Relaxed point defects in VCd20Li3Se24 (R3)

Each is one defect in a periodic cell, named by the atoms that it adds and removes. Nearby atoms may have rearranged, and its site needn't be the most stable one. Unless it was free, the lattice is the bulk crystal's, which may come from another functional.

One interstitial Ag atom (AgCd20Li3Se24V, net moment 1 μB), relaxed in r2SCAN+rVV10 with the lattice free:
49
Lattice="-7.3969 4.2647 6.9882 -7.4027 -4.2876 -6.9804 -0.0169 -8.5644 6.9917" pbc="T T T"
Se -7.366 -4.265 -4.592
Cd -8.621 -6.395 -3.46
Se -4.899 -4.279 -0.864
Se -8.631 -2.128 -0.867
Se -8.638 -6.439 -0.84
Cd -3.81 -6.575 0.018
Cd -3.797 -2.007 -0.006
V -14.78 -0.037 0.015
Cd -7.332 -8.538 0.096
Cd -11.127 -6.386 0.139
Cd -7.391 -4.271 0.058
Cd -11.102 -2.251 0.064
Cd -7.356 -0.001 0.113
Ag -2.492 -4.32 1.572
Se -3.72 -2.105 2.646
Se -7.288 -8.556 2.681
Se -3.73 -6.5 2.702
Se -11.178 -6.371 2.747
Se -7.438 -4.3 2.687
Se -11.194 -2.275 2.665
Se -7.291 -0.047 2.726
Cd -8.621 2.061 3.398
Cd -8.654 -10.594 3.474
Li -4.956 -8.561 3.526
Cd -8.686 -6.504 3.499
Li -12.338 -4.316 3.497
Cd -8.71 -2.102 3.46
Cd -12.176 -0.029 3.463
Li -4.944 -0.048 3.513
Cd -4.97 -4.297 3.57
Se -4.976 -8.501 6.008
Se -12.382 -4.371 5.983
Se -4.886 -0.032 5.995
Se -8.683 -2.075 6.146
Se -8.694 -6.465 6.162
Se -4.883 -4.301 6.196
Se -8.524 2.334 6.198
Se -12.556 -8.586 6.255
Se -1.165 -6.641 6.263
Cd -7.43 -4.278 6.937
Cd -7.23 -0.037 7.033
Cd -11.143 -6.359 7.13
Cd -3.794 -6.502 7.173
Se -7.381 -4.331 9.597
Se -11.157 -6.333 9.738
Se -7.358 -0.033 9.691
Se -3.742 -6.57 9.77
Cd -4.873 -4.32 10.406
Cd -8.61 -2.237 10.536
